Relaxed structures from a DFT study of HCOOH adsorbed on α-cristobalite SiO2(101) with 4.9 single silanols per nm²

They can include metastable forms and reference structures, such as a clean host or a free molecule. Learned potentials proposed many of the starting structures, and made any amorphous part.

A slab (CH18O66Si32), relaxed in r2SCAN+rVV10 with the first 40 atoms held:
117
Lattice="12.8567 0 0 -2.0524 12.6918 0 0 0 25" pbc="T T F"
H 7.08 2.814 5
H 3.353 5.987 5
H -0.375 9.16 5
H 8.755 12.333 5
H 1.73 0.184 5.474
H 10.859 3.357 5.474
H 7.132 6.53 5.474
H 3.405 9.703 5.474
O 5.86 1.102 6.332
O 2.133 4.275 6.332
O 11.262 7.448 6.332
O 7.535 10.621 6.332
Si 6.589 2.542 6.355
Si 2.862 5.715 6.355
Si -0.866 8.888 6.355
Si 8.264 12.061 6.355
Si 2.254 0.294 6.843
O 9.267 0.518 6.773
Si 11.383 3.467 6.843
O 5.539 3.691 6.773
Si 7.656 6.64 6.843
O 1.812 6.864 6.773
Si 3.929 9.813 6.843
O 10.941 10.037 6.773
O 0 2.816 6.898
O 9.129 5.989 6.898
O 5.402 9.162 6.898
O 1.675 12.335 6.898
Si 5.232 0.017 7.345
O 2.383 1.84 7.29
Si 1.505 3.19 7.345
O 11.512 5.013 7.29
Si 10.634 6.363 7.345
O 7.785 8.186 7.29
Si 6.907 9.536 7.345
O 4.058 11.358 7.29
O 7.806 2.577 7.414
O 4.078 5.75 7.414
O 0.351 8.923 7.414
O 9.48 12.096 7.414
Si 9.108 1.72 7.85
O 10.408 2.678 7.862
Si 5.377 4.889 7.85
O 6.677 5.848 7.865
Si 1.652 8.067 7.857
O 2.956 9.019 7.864
Si 10.774 11.237 7.85
O -0.774 12.186 7.865
O 5.273 0.637 8.833
O 1.53 3.831 8.825
O 10.668 7.01 8.82
O 6.902 10.177 8.825
O 8.936 1.151 9.349
O 5.182 4.288 9.338
O 10.519 10.667 9.339
O 1.482 7.521 9.373
O 0.098 2.148 10.241
O 9.181 5.355 10.208
O 1.731 11.678 10.227
Si 4.601 0.387 10.276
Si 0.872 3.571 10.27
Si 9.983 6.761 10.253
O 5.469 8.546 10.298
Si 6.253 9.97 10.285
O 3.587 1.609 10.584
O -0.148 4.777 10.61
O 8.97 7.97 10.585
O 5.248 11.175 10.638
Si 9.408 1.383 10.882
Si 5.66 4.499 10.87
Si 1.918 7.727 10.922
Si 11.037 10.849 10.861
O -0.349 10.208 10.993
O 10.874 0.763 11.143
O 7.139 3.912 11.119
O 9.542 2.955 11.237
O 5.762 6.077 11.205
O 3.393 7.13 11.208
O -1.677 12.407 11.262
O 5.73 0.387 11.43
Si 12.426 1.111 11.38
O 2.036 3.592 11.393
Si 8.681 4.313 11.352
O 11.136 6.757 11.389
Si 4.958 7.456 11.376
O 2.01 9.283 11.352
O 7.44 9.974 11.38
Si 1.157 10.661 11.354
Si 3.353 2.715 11.743
Si -0.396 5.901 11.749
Si 8.735 9.084 11.738
O 8.335 0.646 11.825
O 4.618 3.723 11.833
O 0.865 6.914 11.845
O 10.022 10.058 11.847
Si 5.05 12.293 11.811
O -0.186 1.793 12.84
O 8.893 5.017 12.809
O 1.247 11.43 12.78
O 5.232 8.041 12.889
O 3.012 1.968 13.148
H 6.157 8.223 13.126
O 8.343 8.335 13.134
H 3.33 1.06 13.243
H 0.722 1.748 13.172
H 9.787 4.954 13.172
O -0.739 5.186 13.172
H -0.372 4.309 13.328
H 8.679 7.441 13.265
O 4.995 11.649 13.279
H 1.751 10.986 13.489
H 4.318 11.008 13.539
H 4.123 7.985 14.085
O 2.916 10.012 14.332
O 3.361 7.846 14.72
C 2.653 8.932 14.837
H 1.764 8.777 15.46

A slab (CH18O66Si32), relaxed in r2SCAN+rVV10 with the first 40 atoms held:
117
Lattice="12.8567 0 0 -2.0524 12.6918 0 0 0 25" pbc="T T F"
H 7.08 2.814 5
H 3.353 5.987 5
H -0.375 9.16 5
H 8.755 12.333 5
H 1.73 0.184 5.474
H 10.859 3.357 5.474
H 7.132 6.53 5.474
H 3.405 9.703 5.474
O 5.86 1.102 6.332
O 2.133 4.275 6.332
O 11.262 7.448 6.332
O 7.535 10.621 6.332
Si 6.589 2.542 6.355
Si 2.862 5.715 6.355
Si -0.866 8.888 6.355
Si 8.264 12.061 6.355
Si 2.254 0.294 6.843
O 9.267 0.518 6.773
Si 11.383 3.467 6.843
O 5.539 3.691 6.773
Si 7.656 6.64 6.843
O 1.812 6.864 6.773
Si 3.929 9.813 6.843
O 10.941 10.037 6.773
O 0 2.816 6.898
O 9.129 5.989 6.898
O 5.402 9.162 6.898
O 1.675 12.335 6.898
Si 5.232 0.017 7.345
O 2.383 1.84 7.29
Si 1.505 3.19 7.345
O 11.512 5.013 7.29
Si 10.634 6.363 7.345
O 7.785 8.186 7.29
Si 6.907 9.536 7.345
O 4.058 11.358 7.29
O 7.806 2.577 7.414
O 4.078 5.75 7.414
O 0.351 8.923 7.414
O 9.48 12.096 7.414
Si 9.101 1.717 7.851
O 10.408 2.669 7.865
Si 5.381 4.893 7.852
O 6.68 5.85 7.864
Si 1.651 8.066 7.857
O 2.954 9.02 7.863
Si 10.779 11.238 7.854
O -0.774 12.193 7.863
O 5.282 0.664 8.817
O 1.498 3.796 8.849
O 10.653 7.02 8.812
O 6.934 10.18 8.822
O 8.858 1.137 9.337
O 5.208 4.322 9.355
O 1.469 7.515 9.368
O 10.587 10.666 9.353
Si 4.597 0.394 10.241
O 9.256 5.315 10.234
O 5.486 8.505 10.229
O 1.749 11.677 10.19
Si 0.869 3.579 10.322
Si 9.996 6.757 10.256
Si 6.264 9.926 10.261
O 0.063 2.179 10.358
O 3.573 1.602 10.56
O 8.948 7.939 10.595
O 5.236 11.123 10.598
O -0.104 4.81 10.696
Si 9.373 1.316 10.862
Si 5.7 4.533 10.886
Si 1.944 7.729 10.905
Si 11.053 10.872 10.892
O 10.83 0.652 11.014
O 7.174 3.938 11.138
O -0.32 10.275 11.124
O 9.525 2.877 11.246
O 3.415 7.117 11.151
O 5.785 6.096 11.275
O 2.063 9.296 11.291
O -1.697 12.429 11.293
O 5.736 0.412 11.386
Si 12.331 1.092 11.418
O 2.063 3.559 11.425
Si 8.733 4.277 11.374
O 11.169 6.821 11.359
Si 4.966 7.481 11.379
O 7.421 9.943 11.391
Si 1.22 10.67 11.353
Si 3.405 2.714 11.717
Si 8.737 9.068 11.741
Si 5.006 12.243 11.747
O 8.325 0.55 11.833
O 4.652 3.728 11.826
Si -0.383 5.972 11.799
O 10.017 10.051 11.828
O 0.9 6.958 11.867
O 8.981 4.956 12.833
O 5.204 8.176 12.836
O 1.436 11.43 12.788
O 12.317 1.663 12.921
H 3.238 0.943 13.096
O 3.256 1.912 13.147
H 2.334 11.377 13.146
H 9.896 4.939 13.155
O -0.812 5.367 13.235
H 6.114 8.139 13.165
O 8.379 8.349 13.159
O 4.646 11.517 13.161
H 0.143 2.232 13.3
H 8.777 7.489 13.334
H 5.003 10.635 13.31
H -0.226 4.754 13.72
O 0.861 3.61 14.39
H 2.956 2.585 14.604
C 1.644 3.743 15.318
O 2.784 3.123 15.433
H 1.452 4.418 16.16

A slab (CH18O66Si32), relaxed in r2SCAN+rVV10 with the first 40 atoms held:
117
Lattice="12.8567 0 0 -2.0524 12.6918 0 0 0 25" pbc="T T F"
H 7.08 2.814 5
H 3.353 5.987 5
H -0.375 9.16 5
H 8.755 12.333 5
H 1.73 0.184 5.474
H 10.859 3.357 5.474
H 7.132 6.53 5.474
H 3.405 9.703 5.474
O 5.86 1.102 6.332
O 2.133 4.275 6.332
O 11.262 7.448 6.332
O 7.535 10.621 6.332
Si 6.589 2.542 6.355
Si 2.862 5.715 6.355
Si -0.866 8.888 6.355
Si 8.264 12.061 6.355
Si 2.254 0.294 6.843
O 9.267 0.518 6.773
Si 11.383 3.467 6.843
O 5.539 3.691 6.773
Si 7.656 6.64 6.843
O 1.812 6.864 6.773
Si 3.929 9.813 6.843
O 10.941 10.037 6.773
O 0 2.816 6.898
O 9.129 5.989 6.898
O 5.402 9.162 6.898
O 1.675 12.335 6.898
Si 5.232 0.017 7.345
O 2.383 1.84 7.29
Si 1.505 3.19 7.345
O 11.512 5.013 7.29
Si 10.634 6.363 7.345
O 7.785 8.186 7.29
Si 6.907 9.536 7.345
O 4.058 11.358 7.29
O 7.806 2.577 7.414
O 4.078 5.75 7.414
O 0.351 8.923 7.414
O 9.48 12.096 7.414
Si 9.101 1.717 7.851
O 10.408 2.669 7.865
Si 5.381 4.893 7.852
O 6.68 5.85 7.864
Si 1.651 8.066 7.857
O 2.954 9.02 7.863
Si 10.779 11.238 7.854
O -0.774 12.193 7.863
O 5.281 0.664 8.817
O 1.498 3.797 8.849
O 10.653 7.021 8.812
O 6.934 10.18 8.822
O 8.86 1.137 9.337
O 5.208 4.321 9.354
O 1.469 7.515 9.368
O 10.588 10.667 9.354
Si 4.597 0.395 10.242
O 9.256 5.317 10.234
O 5.484 8.508 10.229
O 1.749 11.677 10.192
Si 0.869 3.58 10.322
Si 9.996 6.759 10.255
Si 6.264 9.928 10.261
O 0.064 2.18 10.358
O 3.573 1.603 10.56
O 8.948 7.941 10.594
O 5.237 11.126 10.598
O -0.105 4.811 10.696
Si 9.373 1.318 10.862
Si 5.701 4.535 10.884
Si 1.944 7.729 10.904
Si 11.054 10.873 10.893
O 10.831 0.654 11.017
O 7.174 3.939 11.138
O -0.32 10.276 11.125
O 9.526 2.879 11.245
O 3.415 7.117 11.151
O 5.786 6.097 11.272
O 2.062 9.296 11.291
O -1.697 12.431 11.293
O 5.736 0.414 11.386
Si 12.333 1.094 11.419
O 2.064 3.561 11.424
Si 8.733 4.278 11.374
O 11.169 6.824 11.358
Si 4.966 7.481 11.379
O 7.421 9.945 11.391
Si 1.22 10.67 11.354
Si 3.406 2.716 11.716
Si 8.737 9.069 11.741
Si 5.007 12.246 11.748
O 8.325 0.552 11.834
O 4.652 3.731 11.825
Si -0.384 5.973 11.798
O 10.016 10.053 11.828
O 0.901 6.958 11.867
O 8.982 4.957 12.833
O 5.204 8.174 12.837
O 1.437 11.429 12.79
O 12.322 1.665 12.921
H 3.236 0.95 13.103
O 3.258 1.918 13.149
H 2.335 11.377 13.147
H 9.896 4.941 13.154
O -0.815 5.369 13.233
H 6.114 8.138 13.165
O 8.379 8.35 13.158
O 4.646 11.521 13.161
H 0.149 2.234 13.3
H 8.777 7.49 13.334
H 5.008 10.641 13.314
H -0.227 4.756 13.718
O 0.869 3.622 14.386
H 2.975 2.621 14.596
C 1.668 3.794 15.292
O 2.815 3.186 15.408
H 1.487 4.498 16.113

A slab (CH18O66Si32), relaxed in r2SCAN+rVV10 with the first 40 atoms held:
117
Lattice="12.8567 0 0 -2.0524 12.6918 0 0 0 25" pbc="T T F"
H 7.08 2.814 5
H 3.353 5.987 5
H -0.375 9.16 5
H 8.755 12.333 5
H 1.73 0.184 5.474
H 10.859 3.357 5.474
H 7.132 6.53 5.474
H 3.405 9.703 5.474
O 5.86 1.102 6.332
O 2.133 4.275 6.332
O 11.262 7.448 6.332
O 7.535 10.621 6.332
Si 6.589 2.542 6.355
Si 2.862 5.715 6.355
Si -0.866 8.888 6.355
Si 8.264 12.061 6.355
Si 2.254 0.294 6.843
O 9.267 0.518 6.773
Si 11.383 3.467 6.843
O 5.539 3.691 6.773
Si 7.656 6.64 6.843
O 1.812 6.864 6.773
Si 3.929 9.813 6.843
O 10.941 10.037 6.773
O 0 2.816 6.898
O 9.129 5.989 6.898
O 5.402 9.162 6.898
O 1.675 12.335 6.898
Si 5.232 0.017 7.345
O 2.383 1.84 7.29
Si 1.505 3.19 7.345
O 11.512 5.013 7.29
Si 10.634 6.363 7.345
O 7.785 8.186 7.29
Si 6.907 9.536 7.345
O 4.058 11.358 7.29
O 7.806 2.577 7.414
O 4.078 5.75 7.414
O 0.351 8.923 7.414
O 9.48 12.096 7.414
Si 9.1 1.718 7.849
O 10.408 2.668 7.865
Si 5.38 4.893 7.851
O 6.68 5.851 7.861
Si 1.65 8.062 7.852
O 2.952 9.02 7.864
Si 10.78 11.24 7.85
O -0.774 12.192 7.866
O 5.227 0.657 8.827
O 1.548 3.809 8.834
O 10.665 7.002 8.826
O 6.948 10.182 8.821
O 8.852 1.143 9.336
O 1.456 7.47 9.342
O 5.212 4.327 9.351
O 10.588 10.675 9.357
O 0.058 2.166 10.235
O 5.485 8.517 10.216
Si 4.587 0.43 10.29
Si 0.885 3.561 10.281
O 9.234 5.331 10.254
Si 10.019 6.747 10.277
Si 6.273 9.93 10.258
O 1.753 11.7 10.286
O -0.126 4.783 10.597
O 9.015 7.966 10.623
O 5.257 11.132 10.597
O 3.58 1.632 10.662
Si 9.376 1.326 10.856
Si 5.691 4.547 10.884
Si 1.946 7.681 10.872
Si 11.07 10.886 10.885
O 10.846 0.678 10.986
O 7.16 3.928 11.135
O 3.426 7.083 11.101
O -0.323 10.268 11.144
O 9.525 2.887 11.248
O 2.054 9.251 11.225
Si 12.356 1.123 11.341
O 5.824 6.117 11.252
O -1.691 12.441 11.312
O 5.777 0.437 11.384
O 2.017 3.553 11.431
Si 8.711 4.277 11.38
O 11.184 6.766 11.399
Si 4.966 7.478 11.353
O 7.434 9.936 11.389
Si 1.232 10.628 11.386
Si 5.027 12.25 11.749
O 8.36 0.543 11.843
Si 3.385 2.763 11.82
O 4.624 3.801 11.827
Si -0.354 5.894 11.752
O 0.913 6.896 11.839
Si 8.758 9.089 11.757
O 10.017 10.117 11.863
O 12.474 1.834 12.794
O 8.952 4.943 12.848
O 5.163 8.185 12.812
O 1.432 11.233 12.883
H 2.34 11.436 13.146
H 9.858 4.892 13.183
O -0.701 5.161 13.164
H 6.046 8.106 13.196
O 8.434 8.393 13.192
O 4.677 11.513 13.158
O 3.322 2.149 13.303
H -0.324 4.285 13.307
H 4.96 10.597 13.259
H 8.821 7.528 13.367
H 0.088 1.308 13.466
H 2.64 1.524 13.583
H 10.821 11.054 13.795
O 1.28 0.317 14.329
O -1.317 10.821 14.409
C -0.567 11.868 14.689
H 0.275 11.58 15.323

A slab (H16O64Si32), relaxed in r2SCAN+rVV10 with the first 40 atoms held:
112
Lattice="12.8567 0 0 -2.0524 12.6918 0 0 0 25" pbc="T T F"
H 7.08 2.814 5
H 3.353 5.987 5
H -0.375 9.16 5
H 8.755 12.333 5
H 1.73 0.184 5.474
H 10.859 3.357 5.474
H 7.132 6.53 5.474
H 3.405 9.703 5.474
O 5.86 1.102 6.332
O 2.133 4.275 6.332
O 11.262 7.448 6.332
O 7.535 10.621 6.332
Si 6.589 2.542 6.355
Si 2.862 5.715 6.355
Si -0.866 8.888 6.355
Si 8.264 12.061 6.355
Si 2.254 0.294 6.843
O 9.267 0.518 6.773
Si 11.383 3.467 6.843
O 5.539 3.691 6.773
Si 7.656 6.64 6.843
O 1.812 6.864 6.773
Si 3.929 9.813 6.843
O 10.941 10.037 6.773
O 0 2.816 6.898
O 9.129 5.989 6.898
O 5.402 9.162 6.898
O 1.675 12.335 6.898
Si 5.232 0.017 7.345
O 2.383 1.84 7.29
Si 1.505 3.19 7.345
O 11.512 5.013 7.29
Si 10.634 6.363 7.345
O 7.785 8.186 7.29
Si 6.907 9.536 7.345
O 4.058 11.358 7.29
O 7.806 2.577 7.414
O 4.078 5.75 7.414
O 0.351 8.923 7.414
O 9.48 12.096 7.414
Si 10.775 11.237 7.849
Si 9.107 1.719 7.852
O 10.408 2.676 7.863
Si 5.378 4.893 7.854
O 6.68 5.847 7.863
Si 1.65 8.066 7.854
O 2.953 9.02 7.865
O -0.774 12.187 7.866
O 5.256 0.622 8.842
O 1.533 3.828 8.826
O 10.669 7.01 8.82
O 6.928 10.18 8.822
O 10.53 10.66 9.336
O 8.932 1.152 9.353
O 5.191 4.33 9.358
O 1.452 7.508 9.359
O 0.121 2.125 10.238
O 9.21 5.331 10.21
O 5.47 8.518 10.232
Si 4.616 0.396 10.303
Si 0.875 3.559 10.269
Si 9.993 6.748 10.254
Si 6.262 9.933 10.266
O 1.738 11.691 10.309
O 3.616 1.624 10.624
O -0.164 4.748 10.611
O 8.968 7.945 10.591
O 5.251 11.141 10.612
Si 9.411 1.367 10.887
Si 5.671 4.544 10.892
Si 1.921 7.69 10.899
Si 11.038 10.832 10.861
O -0.35 10.181 11.008
O 10.884 0.755 11.13
O 7.144 3.935 11.131
O 3.401 7.096 11.123
O 9.529 2.934 11.264
O 5.782 6.11 11.274
O 2.012 9.246 11.336
O -1.67 12.388 11.268
O 5.773 0.398 11.43
Si 12.437 1.094 11.376
O 2.035 3.595 11.396
Si 8.692 4.308 11.363
O 11.151 6.755 11.384
Si 4.944 7.485 11.371
O 7.427 9.933 11.386
Si 1.161 10.618 11.37
Si -0.393 5.882 11.747
Si 8.735 9.058 11.748
O 8.356 0.599 11.831
Si 3.366 2.75 11.76
O 4.625 3.761 11.846
O 0.882 6.873 11.835
O 10.013 10.048 11.838
Si 5.066 12.252 11.786
O -0.183 1.777 12.837
O 8.917 5.021 12.815
O 5.13 8.188 12.831
O 1.283 11.35 12.822
H 0.725 1.741 13.17
O 3.02 2.041 13.185
H 9.816 4.965 13.168
O -0.749 5.175 13.17
H 6.03 8.196 13.184
O 8.393 8.319 13.157
H 4.818 10.586 13.247
O 4.932 11.542 13.231
H -0.376 4.303 13.34
H 8.692 7.409 13.262
H 3.482 1.221 13.39
H 1.197 10.808 13.609
